Relaxed surfaces of HfTiO4 (C2/c)

Miller indices refer to the conventional cell with roughly a = 10.8 Å, b = 3.9 Å, c = 15.4 Å, beta = 109.8°. A slab's termination, or an adsorbate's site, needn't be the most stable one. Unless it was free, the lattice is the bulk crystal's, which may come from another functional.

A (001) slab with H added as an adsorbate (1 H, 8 Hf, 32 O and 8 Ti atoms, net moment 0.9 μB), relaxed in r2SCAN with the first 36 atoms held:
49
Lattice="1.9613 5.3818 0 -7.8451 0 0 0 0 28.3349" pbc="T T F"
O -2.955 3.43 6.311
O 0.967 3.43 6.311
O -4.915 1.409 7.08
O -0.993 1.409 7.08
Ti -6.878 1.892 7.186
Ti -2.955 1.892 7.186
O -4.915 5.269 7.647
O -0.993 5.269 7.647
Hf -2.954 4.807 7.809
Hf 0.968 4.807 7.809
O -2.953 2.805 8.746
O 0.969 2.805 8.746
O -2.954 5.075 9.923
O 0.969 5.075 9.923
Hf -2.949 3.132 10.784
Hf 0.973 3.132 10.784
O -4.91 2.634 10.926
O -0.988 2.634 10.926
O -6.853 1.1 11.421
O -2.931 1.1 11.421
Ti -5.033 0.747 11.523
Ti -1.11 0.747 11.523
O -2.97 4.375 12.384
O 0.952 4.375 12.384
O -4.875 1.225 13.451
O -0.952 1.225 13.451
Ti -2.812 4.853 14.311
Ti 1.11 4.853 14.311
O -4.915 4.501 14.414
O -0.992 4.501 14.414
O -2.935 2.966 14.909
O 0.988 2.966 14.909
Hf -4.896 2.468 15.051
Hf -0.973 2.468 15.051
O -4.891 0.525 15.912
O -0.969 0.525 15.912
O -4.869 2.762 17.11
O -0.974 2.828 17.082
Hf -4.884 0.78 17.957
Hf -0.989 0.865 18.018
O -6.857 0.399 18.22
O -2.94 0.462 18.252
Ti -4.903 3.848 18.595
Ti -0.955 3.773 18.653
O -2.887 4.232 18.742
O 0.94 4.274 18.759
O -0.897 2.218 19.532
O -5.087 2.116 19.637
H -5.96 2.045 20.045

A (001) slab (8 Hf, 32 O and 8 Ti atoms), relaxed in HSE06+D4 with the first 36 atoms held:
48
Lattice="1.9613 5.3818 0 -7.8451 0 0 0 0 28.3349" pbc="T T F"
O -2.955 3.43 6.311
O 0.967 3.43 6.311
O -4.915 1.409 7.08
O -0.993 1.409 7.08
Ti -6.878 1.892 7.186
Ti -2.955 1.892 7.186
O -4.915 5.269 7.647
O -0.993 5.269 7.647
Hf -2.954 4.807 7.809
Hf 0.968 4.807 7.809
O -2.953 2.805 8.746
O 0.969 2.805 8.746
O -2.954 5.075 9.923
O 0.969 5.075 9.923
Hf -2.949 3.132 10.784
Hf 0.973 3.132 10.784
O -4.91 2.634 10.926
O -0.988 2.634 10.926
O -6.853 1.1 11.421
O -2.931 1.1 11.421
Ti -5.033 0.747 11.523
Ti -1.11 0.747 11.523
O -2.97 4.375 12.384
O 0.952 4.375 12.384
O -4.875 1.225 13.451
O -0.952 1.225 13.451
Ti -2.812 4.853 14.311
Ti 1.11 4.853 14.311
O -4.915 4.501 14.414
O -0.992 4.501 14.414
O -2.935 2.966 14.909
O 0.988 2.966 14.909
Hf -4.896 2.468 15.051
Hf -0.973 2.468 15.051
O -4.891 0.525 15.912
O -0.969 0.525 15.912
O -4.892 2.786 17.078
O -0.969 2.786 17.078
Hf -4.891 0.785 18.016
Hf -0.968 0.785 18.016
O -6.852 0.318 18.188
O -2.93 0.318 18.188
Ti -4.89 3.703 18.621
Ti -0.968 3.703 18.621
O -2.93 4.182 18.711
O 0.993 4.182 18.711
O -4.89 2.183 19.498
O -0.968 2.183 19.498

A (001) slab with H added as an adsorbate (1 H, 8 Hf, 32 O and 8 Ti atoms, net moment 1 μB), relaxed in HSE06+D4 with the first 36 atoms held:
49
Lattice="1.9613 5.3818 0 -7.8451 0 0 0 0 28.3349" pbc="T T F"
O -2.955 3.43 6.311
O 0.967 3.43 6.311
O -4.915 1.409 7.08
O -0.993 1.409 7.08
Ti -6.878 1.892 7.186
Ti -2.955 1.892 7.186
O -4.915 5.269 7.647
O -0.993 5.269 7.647
Hf -2.954 4.807 7.809
Hf 0.968 4.807 7.809
O -2.953 2.805 8.746
O 0.969 2.805 8.746
O -2.954 5.075 9.923
O 0.969 5.075 9.923
Hf -2.949 3.132 10.784
Hf 0.973 3.132 10.784
O -4.91 2.634 10.926
O -0.988 2.634 10.926
O -6.853 1.1 11.421
O -2.931 1.1 11.421
Ti -5.033 0.747 11.523
Ti -1.11 0.747 11.523
O -2.97 4.375 12.384
O 0.952 4.375 12.384
O -4.875 1.225 13.451
O -0.952 1.225 13.451
Ti -2.812 4.853 14.311
Ti 1.11 4.853 14.311
O -4.915 4.501 14.414
O -0.992 4.501 14.414
O -2.935 2.966 14.909
O 0.988 2.966 14.909
Hf -4.896 2.468 15.051
Hf -0.973 2.468 15.051
O -4.891 0.525 15.912
O -0.969 0.525 15.912
O -4.879 2.747 17.095
O -0.964 2.829 17.07
Hf -4.882 0.782 17.957
Hf -0.986 0.86 18.017
O -6.855 0.395 18.21
O -2.935 0.451 18.19
Ti -4.903 3.845 18.582
Ti -0.956 3.774 18.622
O -2.856 4.24 18.727
O 0.915 4.285 18.755
O -0.912 2.243 19.507
O -5.06 2.101 19.629
H -5.918 2.023 20.059
